Relaxed structures from a DFT study of Y(MeCp)3 adsorbed on hydroxylated α-Al2O3(0001), with 15.3 bridging OH per nm²

They can include metastable forms and reference structures, such as a clean host or a free molecule. Learned potentials proposed many of the starting structures, and made any amorphous part.

The free adsorbate (C18H21Y), relaxed in r2SCAN+rVV10:
40
C18H21Y
Y 0.667 -0.269 -0.09
C 1.015 2.118 1.014
C 0.332 1.378 2.015
C -1.041 1.664 2.537
C 1.227 0.394 2.487
C 2.435 0.498 1.766
C 2.31 1.581 0.863
H 0.608 2.964 0.48
H -1.012 2.425 3.322
H -1.703 2.041 1.754
H -1.502 0.774 2.969
H 1.007 -0.335 3.252
H 3.314 -0.115 1.907
H 3.071 1.93 0.181
C 1.07 1.544 -2.078
C -0.299 1.207 -2.127
C -1.456 2.13 -1.904
C -0.382 -0.154 -2.525
C 0.926 -0.65 -2.702
C 1.829 0.4 -2.406
H 1.467 2.509 -1.804
H -1.192 2.955 -1.24
H -2.315 1.61 -1.472
H -1.793 2.57 -2.847
H -1.3 -0.7 -2.685
H 1.194 -1.65 -3.007
H 2.907 0.347 -2.462
C -0.577 -1.988 1.503
C -1.297 -2.076 0.283
C -2.727 -1.686 0.076
C -0.444 -2.686 -0.661
C 0.801 -2.941 -0.046
C 0.712 -2.524 1.303
H -0.969 -1.594 2.43
H -3.401 -2.497 0.366
H -2.935 -1.454 -0.97
H -3.003 -0.815 0.676
H -0.695 -2.892 -1.69
H 1.656 -3.41 -0.513
H 1.493 -2.603 2.045

A slab (Al49C18H42O84Y), relaxed in r2SCAN+rVV10 with the first 35 atoms held:
194
Lattice="12.5758 0 0 -6.2879 10.891 0 0 0 31" pbc="T T F"
Al 0.001 0 5
Al 8.085 1.556 5
Al 3.594 3.112 5
Al -0.897 4.668 5
Al 7.187 6.224 5
Al 2.696 7.78 5
Al -1.796 9.335 5
O 11.002 0.59 5.137
O 1.299 1.069 5.137
O 3.871 1.453 5.137
O 6.511 2.146 5.137
O 9.383 2.625 5.137
O -0.621 3.009 5.137
O 2.019 3.702 5.137
O 4.892 4.181 5.137
O 7.464 4.565 5.137
O -2.472 5.258 5.137
O 0.401 5.737 5.137
O 2.972 6.121 5.137
O 5.612 6.814 5.137
O -4.091 7.293 5.137
O -1.519 7.677 5.137
O 1.121 8.369 5.137
O 3.994 8.848 5.137
O 6.565 9.233 5.137
O -3.37 9.925 5.137
O -0.498 10.404 5.137
O 2.074 10.789 5.137
Al 5.391 1.038 6.002
Al 0.899 2.594 6.002
Al 8.984 4.149 6.002
Al 4.492 5.705 6.002
Al 0.001 7.261 6.002
Al -4.49 8.817 6.002
Al 3.594 10.373 6.002
Al 2.696 0.519 6.28
Al 10.78 2.075 6.28
Al 6.289 3.631 6.281
Al 1.797 5.187 6.281
Al -2.694 6.742 6.281
Al 5.39 8.298 6.281
Al 0.899 9.854 6.281
O 4.275 0.064 7.281
O 6.789 0.559 7.279
O 9.598 0.932 7.278
O -0.217 1.622 7.278
O 2.298 2.115 7.276
O 5.107 2.489 7.277
O 7.868 3.176 7.282
O 10.381 3.671 7.278
O 0.614 4.045 7.279
O 3.377 4.734 7.279
O 5.891 5.228 7.278
O 8.699 5.601 7.279
O -1.114 6.289 7.281
O 1.399 6.782 7.279
O 4.208 7.156 7.281
O 6.97 7.845 7.282
O -3.093 8.338 7.279
O -0.283 8.712 7.279
O 2.479 9.4 7.281
O 4.993 9.894 7.278
O -4.774 10.267 7.278
Al 0.002 0 8.147
Al 3.595 3.111 8.145
Al 8.087 1.554 8.152
Al -0.898 4.666 8.152
Al 7.188 6.222 8.154
Al 2.696 7.777 8.153
Al -1.794 9.332 8.151
Al 5.389 1.037 8.61
Al 0.894 2.596 8.61
Al 8.98 4.15 8.612
Al 4.489 5.707 8.612
Al -0.002 7.26 8.613
Al -4.495 8.816 8.612
Al 3.591 10.371 8.612
O 8.361 0.119 9.464
O 11.184 0.478 9.466
O 1.111 0.965 9.458
O 3.87 1.677 9.458
O 6.693 2.03 9.472
O 9.196 2.519 9.465
O -0.625 3.231 9.463
O 2.204 3.592 9.463
O 4.709 4.076 9.463
O 7.462 4.788 9.464
O -2.289 5.145 9.466
O 0.213 5.629 9.467
O 2.97 6.343 9.466
O 5.796 6.7 9.473
O 8.298 7.188 9.468
O -1.52 7.902 9.463
O 1.305 8.256 9.469
O 3.808 8.742 9.469
O 6.564 9.456 9.466
O -3.19 9.813 9.473
O -0.684 10.3 9.468
Al 2.693 0.519 10.38
Al 10.777 2.074 10.389
Al 6.293 3.629 10.389
Al 1.795 5.184 10.393
Al -2.693 6.74 10.387
Al 5.391 8.296 10.392
Al 0.901 9.85 10.385
Al 12.55 0.019 10.713
Al 8.063 1.574 10.724
Al 3.578 3.133 10.707
Al -0.922 4.687 10.725
Al 7.165 6.243 10.729
Al 2.674 7.795 10.726
Al -1.816 9.356 10.723
O 6.953 0.435 11.625
H 4.819 0.612 11.645
O 9.605 1.1 11.572
O -0.419 1.543 11.621
O 2.441 2.006 11.584
H 0.322 2.174 11.617
O 5.109 2.655 11.571
O 7.662 3.095 11.624
O -2.048 3.555 11.608
O 0.619 4.209 11.568
O 3.177 4.651 11.624
O 6.045 5.106 11.62
H 3.925 5.272 11.649
O 8.707 5.769 11.569
O -1.322 6.209 11.625
O 1.543 6.666 11.606
O 4.215 7.32 11.572
O 6.762 7.765 11.634
O -2.938 8.222 11.61
O -0.276 8.882 11.57
O 2.276 9.318 11.63
O 5.14 9.78 11.61
H 3.035 9.927 11.649
O -4.777 10.453 11.58
O -2.219 10.884 11.626
H 8.415 3.709 11.654
H -0.566 6.82 11.653
H 7.516 8.377 11.667
H 7.402 0.118 12.414
H 2.809 1.734 12.427
H 6.455 4.816 12.439
H -2.548 7.919 12.435
H 5.535 9.504 12.441
H 9.76 1.369 12.478
H 5.254 2.957 12.468
H -1.675 3.291 12.453
H 0.765 4.41 12.493
H 8.877 6.01 12.48
H 1.896 6.389 12.455
H 4.382 7.579 12.478
H -0.115 9.149 12.475
H -4.667 10.798 12.468
H -3.474 9.595 13.478
H 2.529 3.666 13.614
H 6.107 1.409 13.723
H 0.742 1.654 13.789
H 6.351 10.573 14.397
C 2.118 3.251 14.527
H 5.095 3.774 14.542
C 1.199 2.169 14.624
H 6.41 8.824 14.618
C -3.402 9.686 14.553
C 5.901 1.696 14.746
H -1.221 9.411 14.883
C 6.644 9.782 15.093
C 5.383 2.943 15.173
C -2.204 9.566 15.298
C -4.481 9.823 15.456
Y 3.442 1.207 15.682
C 2.372 3.712 15.833
C 6.151 0.92 15.902
H 0.27 10.811 15.922
C 0.911 1.972 15.992
H 6.011 9.872 15.977
H 3.033 4.525 16.097
H 0.233 1.24 16.403
C 5.282 2.911 16.581
C 1.653 2.913 16.75
C -2.527 9.686 16.664
C -3.935 9.863 16.758
C 5.756 1.654 17.038
H 4.942 3.716 17.216
H -1.839 9.626 17.494
H -4.505 9.945 17.674
C 1.602 3.09 18.235
C 5.915 1.243 18.468
H 0.802 3.78 18.521
H 6.066 0.166 18.558
H 2.535 3.501 18.625
H 1.406 2.146 18.749
H 6.784 1.731 18.919
H 5.048 1.514 19.076

A slab (Al49C18H42O84Y), relaxed in r2SCAN+rVV10 with the first 35 atoms held:
194
Lattice="12.5758 0 0 -6.2879 10.891 0 0 0 31" pbc="T T F"
Al 0.001 0 5
Al 8.085 1.556 5
Al 3.594 3.112 5
Al -0.897 4.668 5
Al 7.187 6.224 5
Al 2.696 7.78 5
Al -1.796 9.335 5
O 11.002 0.59 5.137
O 1.299 1.069 5.137
O 3.871 1.453 5.137
O 6.511 2.146 5.137
O 9.383 2.625 5.137
O -0.621 3.009 5.137
O 2.019 3.702 5.137
O 4.892 4.181 5.137
O 7.464 4.565 5.137
O -2.472 5.258 5.137
O 0.401 5.737 5.137
O 2.972 6.121 5.137
O 5.612 6.814 5.137
O -4.091 7.293 5.137
O -1.519 7.677 5.137
O 1.121 8.369 5.137
O 3.994 8.848 5.137
O 6.565 9.233 5.137
O -3.37 9.925 5.137
O -0.498 10.404 5.137
O 2.074 10.789 5.137
Al 5.391 1.038 6.002
Al 0.899 2.594 6.002
Al 8.984 4.149 6.002
Al 4.492 5.705 6.002
Al 0.001 7.261 6.002
Al -4.49 8.817 6.002
Al 3.594 10.373 6.002
Al 2.694 0.52 6.28
Al 10.78 2.075 6.281
Al 6.29 3.63 6.28
Al 1.796 5.189 6.281
Al -2.694 6.741 6.28
Al 5.39 8.298 6.281
Al 0.9 9.854 6.281
O 4.272 0.068 7.282
O 6.789 0.558 7.276
O 9.601 0.93 7.279
O -0.216 1.622 7.278
O 2.296 2.117 7.278
O 5.106 2.488 7.278
O 7.872 3.174 7.28
O 10.385 3.67 7.278
O 0.614 4.046 7.279
O 3.377 4.734 7.279
O 5.892 5.225 7.275
O 8.701 5.599 7.28
O -1.117 6.293 7.281
O 1.398 6.785 7.277
O 4.21 7.156 7.279
O 6.973 7.841 7.281
O -3.093 8.339 7.28
O -0.286 8.714 7.28
O 2.482 9.399 7.281
O 4.995 9.891 7.279
O -4.776 10.267 7.281
Al 8.089 1.55 8.15
Al 3.592 3.115 8.148
Al 7.189 6.216 8.149
Al -1.797 9.338 8.147
Al 0 0.002 8.151
Al -0.897 4.671 8.156
Al 2.697 7.778 8.156
Al 5.388 1.043 8.608
Al 0.896 2.602 8.609
Al 8.989 4.14 8.613
Al 4.49 5.705 8.608
Al -0.003 7.269 8.614
Al -4.493 8.81 8.608
Al 3.595 10.366 8.615
O 8.364 0.117 9.463
O 11.193 0.461 9.471
O 1.103 0.968 9.464
O 3.86 1.689 9.46
O 6.702 2.028 9.46
O 9.209 2.512 9.469
O -0.617 3.223 9.469
O 2.201 3.604 9.47
O 4.714 4.072 9.455
O 7.465 4.774 9.461
O -2.283 5.137 9.467
O 0.207 5.639 9.458
O 2.974 6.354 9.456
O 5.801 6.687 9.467
O 8.3 7.181 9.473
O -1.53 7.911 9.473
O 1.305 8.267 9.466
O 3.815 8.741 9.474
O 6.568 9.432 9.471
O -3.195 9.82 9.471
O -0.684 10.303 9.46
Al 2.685 0.55 10.37
Al 10.799 2.061 10.392
Al 6.295 3.607 10.39
Al 1.798 5.225 10.389
Al -2.689 6.733 10.376
Al 5.396 8.27 10.399
Al 0.902 9.854 10.392
Al 8.079 1.568 10.719
Al 3.591 3.163 10.715
Al -0.896 4.681 10.734
Al 7.161 6.194 10.719
Al 2.681 7.811 10.736
Al -1.814 9.381 10.711
Al 6.278 10.852 10.723
O 5.112 2.639 11.548
O 4.071 0.032 11.592
O 6.934 0.451 11.597
H 4.831 0.641 11.591
O 9.617 1.089 11.57
O -0.43 1.479 11.638
O 2.378 2.093 11.6
O 7.671 3.083 11.623
O -2.011 3.542 11.62
H 8.42 3.701 11.648
O 0.651 4.337 11.616
O 3.193 4.685 11.604
O 6.033 5.078 11.599
H 3.936 5.312 11.627
O 8.72 5.77 11.556
O -1.332 6.227 11.608
O 1.525 6.704 11.575
H -0.566 6.825 11.648
O 4.218 7.309 11.571
O -2.997 8.288 11.627
O -0.295 8.896 11.574
O 2.271 9.33 11.632
O 5.17 9.734 11.624
O -4.739 10.573 11.618
H 0.416 1.94 11.685
O 6.756 7.695 11.65
H 7.593 8.171 11.689
H 3.012 9.959 11.663
H 1.074 3.492 11.807
H -4.32 9.745 11.871
H 2.665 1.708 12.435
H 1.753 6.358 12.44
H 7.281 0.193 12.454
H 9.772 1.349 12.478
H 5.293 2.797 12.477
H -1.634 3.292 12.468
H 6.354 4.809 12.463
H 8.916 5.915 12.48
H 4.38 7.548 12.483
H -2.617 7.988 12.459
H -0.117 9.136 12.483
H 5.544 9.49 12.475
H 4.197 1.12 13.672
H -0.066 0.462 13.822
H 3.769 3.802 13.764
H 0.191 4.349 13.8
H -3.903 10.317 14.14
H 2.792 5.657 14.313
C 4.207 1.751 14.552
C 4.004 3.159 14.604
C 0.398 0.213 14.769
H 1.573 6.831 14.812
C 0.321 4.205 14.865
C -4.59 10.561 14.937
C 2.172 5.981 15.154
H -1.316 2.808 15.414
C -0.48 3.417 15.722
C 1.275 4.894 15.654
Y 1.866 2.166 15.802
C 4.463 1.304 15.861
H 2.834 6.353 15.937
C 4.144 3.557 15.952
C -0.165 0.378 16.055
H 4.667 0.285 16.152
H 11.427 0.762 16.279
H 4.061 4.563 16.331
C -4.355 10.427 16.321
C 4.404 2.411 16.74
H -3.469 10.02 16.786
C 0.013 3.555 17.035
C 1.105 4.468 16.988
C -5.505 10.876 17.022
H 1.673 4.823 17.838
H -0.388 3.087 17.923
C 4.675 2.39 18.212
H 5.739 2.541 18.417
C -5.714 10.825 18.503
H 4.396 1.434 18.659
H 4.133 3.182 18.734
H -0.196 0.638 18.823
H 6.542 9.828 18.819
H 1.49 0.162 19.054

A slab (Al49C18H42O84Y), relaxed in r2SCAN+rVV10 with the first 35 atoms held:
194
Lattice="12.5758 0 0 -6.2879 10.891 0 0 0 31" pbc="T T F"
Al 0.001 0 5
Al 8.085 1.556 5
Al 3.594 3.112 5
Al -0.897 4.668 5
Al 7.187 6.224 5
Al 2.696 7.78 5
Al -1.796 9.335 5
O 11.002 0.59 5.137
O 1.299 1.069 5.137
O 3.871 1.453 5.137
O 6.511 2.146 5.137
O 9.383 2.625 5.137
O -0.621 3.009 5.137
O 2.019 3.702 5.137
O 4.892 4.181 5.137
O 7.464 4.565 5.137
O -2.472 5.258 5.137
O 0.401 5.737 5.137
O 2.972 6.121 5.137
O 5.612 6.814 5.137
O -4.091 7.293 5.137
O -1.519 7.677 5.137
O 1.121 8.369 5.137
O 3.994 8.848 5.137
O 6.565 9.233 5.137
O -3.37 9.925 5.137
O -0.498 10.404 5.137
O 2.074 10.789 5.137
Al 5.391 1.038 6.002
Al 0.899 2.594 6.002
Al 8.984 4.149 6.002
Al 4.492 5.705 6.002
Al 0.001 7.261 6.002
Al -4.49 8.817 6.002
Al 3.594 10.373 6.002
Al 2.694 0.521 6.28
Al 10.781 2.075 6.281
Al 6.289 3.631 6.28
Al 1.797 5.187 6.282
Al -2.694 6.742 6.28
Al 5.39 8.299 6.282
Al 0.9 9.854 6.281
O 4.274 0.066 7.279
O 6.79 0.558 7.276
O 9.6 0.931 7.278
O -0.216 1.624 7.28
O 2.297 2.117 7.276
O 5.109 2.489 7.276
O 7.87 3.175 7.281
O 10.382 3.672 7.278
O 0.614 4.048 7.279
O 3.377 4.733 7.28
O 5.891 5.226 7.276
O 8.698 5.601 7.28
O -1.116 6.291 7.283
O 1.398 6.783 7.279
O 4.208 7.155 7.28
O 6.97 7.844 7.281
O -3.094 8.338 7.28
O -0.286 8.711 7.279
O 2.48 9.399 7.281
O 4.995 9.892 7.28
O -4.776 10.267 7.28
Al 3.595 3.111 8.149
Al 7.184 6.221 8.147
Al -1.797 9.337 8.144
Al 0.001 0.004 8.156
Al 8.09 1.55 8.151
Al -0.896 4.667 8.153
Al 2.696 7.777 8.155
Al 5.391 1.039 8.607
Al 0.896 2.6 8.613
Al 8.982 4.143 8.61
Al 4.484 5.705 8.613
Al -0.003 7.264 8.614
Al -4.496 8.819 8.608
Al 3.598 10.369 8.616
O 3.874 1.687 9.45
O 8.365 0.117 9.464
O 11.195 0.471 9.468
O 1.113 0.966 9.458
O 6.7 2.026 9.466
O 9.203 2.515 9.466
O -0.622 3.24 9.465
O 2.201 3.597 9.468
O 4.71 4.075 9.464
O 7.459 4.779 9.461
O -2.293 5.147 9.466
O 0.208 5.638 9.471
O 2.967 6.344 9.466
O 5.794 6.695 9.47
O 8.29 7.187 9.472
O -1.531 7.905 9.471
O 1.302 8.258 9.47
O 3.811 8.738 9.469
O 6.572 9.443 9.476
O -3.193 9.819 9.473
O -0.676 10.295 9.454
Al 2.699 0.553 10.382
Al 10.793 2.068 10.385
Al 6.292 3.609 10.386
Al 1.792 5.189 10.4
Al -2.706 6.742 10.371
Al 5.393 8.291 10.4
Al 0.906 9.849 10.394
Al 0.011 0.003 10.733
Al 8.074 1.565 10.723
Al 3.58 3.144 10.72
Al -0.928 4.7 10.728
Al 7.146 6.202 10.714
Al 2.676 7.798 10.728
Al -1.804 9.375 10.703
O 4.091 0.012 11.583
O 6.94 0.441 11.604
H 4.843 0.626 11.623
O 9.616 1.095 11.57
O -0.409 1.546 11.605
O 2.439 2.03 11.578
H 0.354 2.148 11.645
O 5.115 2.644 11.566
O 7.669 3.086 11.626
O -2.048 3.559 11.611
H 8.43 3.691 11.642
O 0.606 4.236 11.588
O 3.175 4.662 11.622
O 6.032 5.079 11.609
O 8.706 5.779 11.555
O -1.35 6.237 11.621
O 1.542 6.674 11.609
O 4.217 7.321 11.575
O -2.998 8.286 11.622
O -0.292 8.881 11.576
O 2.272 9.319 11.626
O 5.161 9.769 11.6
O -4.738 10.566 11.644
H 3.916 5.29 11.655
H -0.593 6.849 11.653
O 6.746 7.703 11.657
H 7.587 8.173 11.685
H 3.02 9.939 11.655
H -4.334 9.713 11.826
H 2.737 1.651 12.409
H -1.651 3.27 12.437
H 6.418 4.809 12.445
H -2.605 7.98 12.446
H 7.296 0.168 12.453
H 9.76 1.335 12.485
H 5.272 2.916 12.47
H 0.752 4.511 12.495
H 8.906 5.939 12.475
H 1.894 6.412 12.463
H 4.377 7.567 12.487
H -0.145 9.143 12.485
H 5.448 9.543 12.487
H 11.809 0.571 13.576
H 2.411 3.499 13.594
H -2.936 9.888 13.609
H 6.808 9.181 14.229
H 4.637 1.22 14.275
H -0.149 3.342 14.419
C 11.949 0.179 14.575
C 2.073 3.404 14.618
C -2.754 10.21 14.623
C 6.351 9.878 14.919
C 4.203 0.518 14.973
C 0.725 3.351 15.055
Y 1.671 0.941 15.649
C 11.534 0.795 15.774
C 2.894 3.394 15.765
H 3.974 3.425 15.768
C -3.132 9.562 15.815
H 10.992 1.726 15.852
H -3.667 8.627 15.886
C 6.374 9.788 16.328
C 4.214 0.609 16.381
C 0.729 3.285 16.464
C 11.991 0.025 16.866
C 2.076 3.3 16.912
H 6.812 8.991 16.913
C -2.736 10.362 16.912
H 4.664 1.396 16.969
H -0.139 3.251 17.106
C 11.727 0.284 18.316
C 2.527 3.321 18.339
H 3.539 2.927 18.448
C -2.889 10.026 18.363
H 11.605 1.35 18.519
H -3.769 9.405 18.541
H 4.52 10.678 18.643
H 2.534 4.342 18.733
H -2.022 9.469 18.731
H 6.247 10.802 18.949
H 3.31 0.033 18.98
H 1.866 2.735 18.983

A slab (Al49C18H42O84Y), relaxed in r2SCAN+rVV10 with the first 35 atoms held:
194
Lattice="12.5758 0 0 -6.2879 10.891 0 0 0 31" pbc="T T F"
Al 0.001 0 5
Al 8.085 1.556 5
Al 3.594 3.112 5
Al -0.897 4.668 5
Al 7.187 6.224 5
Al 2.696 7.78 5
Al -1.796 9.335 5
O 11.002 0.59 5.137
O 1.299 1.069 5.137
O 3.871 1.453 5.137
O 6.511 2.146 5.137
O 9.383 2.625 5.137
O -0.621 3.009 5.137
O 2.019 3.702 5.137
O 4.892 4.181 5.137
O 7.464 4.565 5.137
O -2.472 5.258 5.137
O 0.401 5.737 5.137
O 2.972 6.121 5.137
O 5.612 6.814 5.137
O -4.091 7.293 5.137
O -1.519 7.677 5.137
O 1.121 8.369 5.137
O 3.994 8.848 5.137
O 6.565 9.233 5.137
O -3.37 9.925 5.137
O -0.498 10.404 5.137
O 2.074 10.789 5.137
Al 5.391 1.038 6.002
Al 0.899 2.594 6.002
Al 8.984 4.149 6.002
Al 4.492 5.705 6.002
Al 0.001 7.261 6.002
Al -4.49 8.817 6.002
Al 3.594 10.373 6.002
Al 2.695 0.519 6.28
Al 10.78 2.074 6.282
Al 6.288 3.631 6.281
Al 1.798 5.187 6.281
Al -2.694 6.742 6.28
Al 5.389 8.3 6.282
Al 0.9 9.854 6.281
O 4.278 0.062 7.279
O 6.789 0.56 7.28
O 9.595 0.934 7.28
O -0.214 1.621 7.282
O 2.3 2.112 7.277
O 5.105 2.487 7.28
O 7.865 3.18 7.283
O 10.382 3.67 7.276
O 0.617 4.043 7.278
O 3.377 4.733 7.278
O 5.89 5.229 7.279
O 8.698 5.6 7.279
O -1.111 6.286 7.28
O 1.402 6.783 7.279
O 4.207 7.157 7.278
O 6.97 7.846 7.28
O -3.091 8.336 7.274
O -0.281 8.711 7.279
O 2.476 9.404 7.283
O 4.991 9.897 7.278
O -4.774 10.268 7.278
Al 3.592 3.113 8.149
Al -0.895 4.662 8.148
Al -1.794 9.33 8.144
Al 8.085 1.558 8.152
Al 7.186 6.226 8.151
Al 2.698 7.782 8.157
Al -6.288 10.889 8.156
Al 5.391 1.034 8.608
Al 0.898 2.587 8.612
Al 8.979 4.154 8.611
Al 4.492 5.711 8.609
Al 0.007 7.254 8.611
Al -4.497 8.818 8.608
Al 3.589 10.38 8.617
O 8.351 0.132 9.474
O 11.185 0.488 9.468
O 1.118 0.963 9.472
O 3.872 1.652 9.467
O 6.686 2.041 9.473
O 9.197 2.524 9.462
O -0.62 3.231 9.462
O 2.208 3.57 9.466
O 4.7 4.074 9.461
O 7.455 4.803 9.467
O -2.284 5.143 9.464
O 0.226 5.625 9.467
O 2.978 6.338 9.465
O 5.792 6.715 9.473
O 8.306 7.186 9.458
O -1.517 7.889 9.459
O 1.307 8.247 9.474
O 3.803 8.749 9.462
O 6.565 9.466 9.458
O -3.183 9.801 9.463
O -0.683 10.295 9.469
Al 2.698 0.493 10.39
Al 10.781 2.076 10.398
Al 6.28 3.661 10.382
Al 1.818 5.172 10.383
Al -2.691 6.724 10.384
Al 5.391 8.335 10.399
Al 0.903 9.847 10.382
Al -0.015 0.033 10.735
Al 8.066 1.605 10.718
Al 3.586 3.072 10.719
Al -0.903 4.679 10.715
Al 7.177 6.273 10.72
Al 2.702 7.79 10.735
Al -1.821 9.314 10.708
H 4.899 0.416 11.648
O 6.888 0.501 11.629
O 9.587 1.12 11.58
O -0.421 1.553 11.632
O 2.475 1.959 11.628
O 5.133 2.795 11.623
O 7.655 3.139 11.6
O -2.046 3.566 11.596
H 8.406 3.754 11.64
O 0.636 4.204 11.57
O 3.171 4.601 11.606
O 5.968 5.202 11.6
O 8.7 5.758 11.568
O -1.307 6.207 11.614
O 1.589 6.647 11.624
H -0.558 6.827 11.64
O 4.237 7.456 11.643
O 6.781 7.794 11.607
O -2.947 8.197 11.598
H 7.521 8.422 11.641
O -0.273 8.889 11.571
O 2.266 9.339 11.6
O 5.12 9.818 11.579
H 3.032 9.939 11.645
O -4.762 10.422 11.566
O -2.222 10.82 11.641
H 0.317 2.185 11.657
H 4.022 5.052 11.661
H 4.665 6.616 11.843
H 5.568 2.003 11.949
H 6.223 4.823 12.447
H 2.014 6.366 12.441
H -2.583 7.933 12.445
H 5.346 9.46 12.44
H 7.263 0.211 12.467
H 9.759 1.365 12.489
H 2.887 1.686 12.452
H -1.734 3.315 12.469
H 0.786 4.458 12.481
H 8.843 5.997 12.484
H -0.147 9.135 12.489
H -4.604 10.666 12.478
H 1.45 8.328 13.512
H -1.435 5.235 13.613
H 2.717 3.911 13.743
H 3.767 6.324 14.187
H 0.046 3.082 14.334
H -1.09 7.903 14.355
C 1.103 8.289 14.537
C -1.252 4.883 14.622
C 2.862 4.354 14.718
C 3.43 5.633 14.949
H 3.931 8.42 14.887
C -0.464 3.765 15.002
C -0.233 8.101 14.984
H 3.392 10.031 15.329
C 3.343 8.977 15.619
C 1.92 8.528 15.665
C -1.755 5.473 15.801
Y 0.935 5.889 15.775
H -2.388 6.346 15.852
C 2.618 3.759 15.972
H 2.194 2.78 16.134
C 3.511 5.823 16.347
C -0.467 3.697 16.412
C -0.233 8.168 16.391
H 3.827 8.891 16.593
C 1.104 8.407 16.81
C -1.26 4.761 16.914
H 3.914 6.685 16.854
H 0.025 2.951 17.018
C 2.993 4.666 16.987
H -1.091 8.072 17.038
H 1.431 8.553 17.832
C -1.592 5.011 18.352
C 2.947 4.418 18.462
H -1.819 6.062 18.538
H 2.168 3.698 18.724
H -2.471 4.433 18.655
H 3.896 4.01 18.821
H -0.774 4.718 19.014
H 2.763 5.336 19.025

The free adsorbate (C18H21Y), relaxed in r2SCAN+rVV10:
40
C18H21Y
Y 0.231 0.03 -0.449
C -0.632 -2.358 0.509
C -1.381 -2.251 -0.684
C -2.869 -2.316 -0.792
C -0.46 -2.237 -1.755
C 0.848 -2.406 -1.228
C 0.74 -2.483 0.173
H -1.052 -2.421 1.505
H -3.177 -3.312 -1.122
H -3.346 -2.137 0.172
H -3.276 -1.602 -1.508
H -0.718 -2.186 -2.804
H 1.76 -2.468 -1.803
H 1.55 -2.622 0.872
C 2.919 -0.263 -0.079
C 2.444 0.446 1.044
C 2.496 0.001 2.472
C 2.002 1.715 0.582
C 2.196 1.776 -0.813
C 2.745 0.54 -1.227
H 3.322 -1.264 -0.064
H 2.442 -1.086 2.56
H 1.68 0.428 3.06
H 3.429 0.317 2.946
H 1.613 2.504 1.209
H 1.964 2.613 -1.454
H 3.024 0.273 -2.237
C -2.281 0.799 -0.136
C -1.54 1.813 0.526
C -1.581 2.12 1.991
C -0.843 2.536 -0.465
C -1.115 1.957 -1.721
C -2.023 0.889 -1.52
H -2.948 0.101 0.347
H -2.409 2.795 2.226
H -0.664 2.607 2.327
H -1.725 1.219 2.591
H -0.186 3.372 -0.281
H -0.731 2.294 -2.674
H -2.446 0.268 -2.294
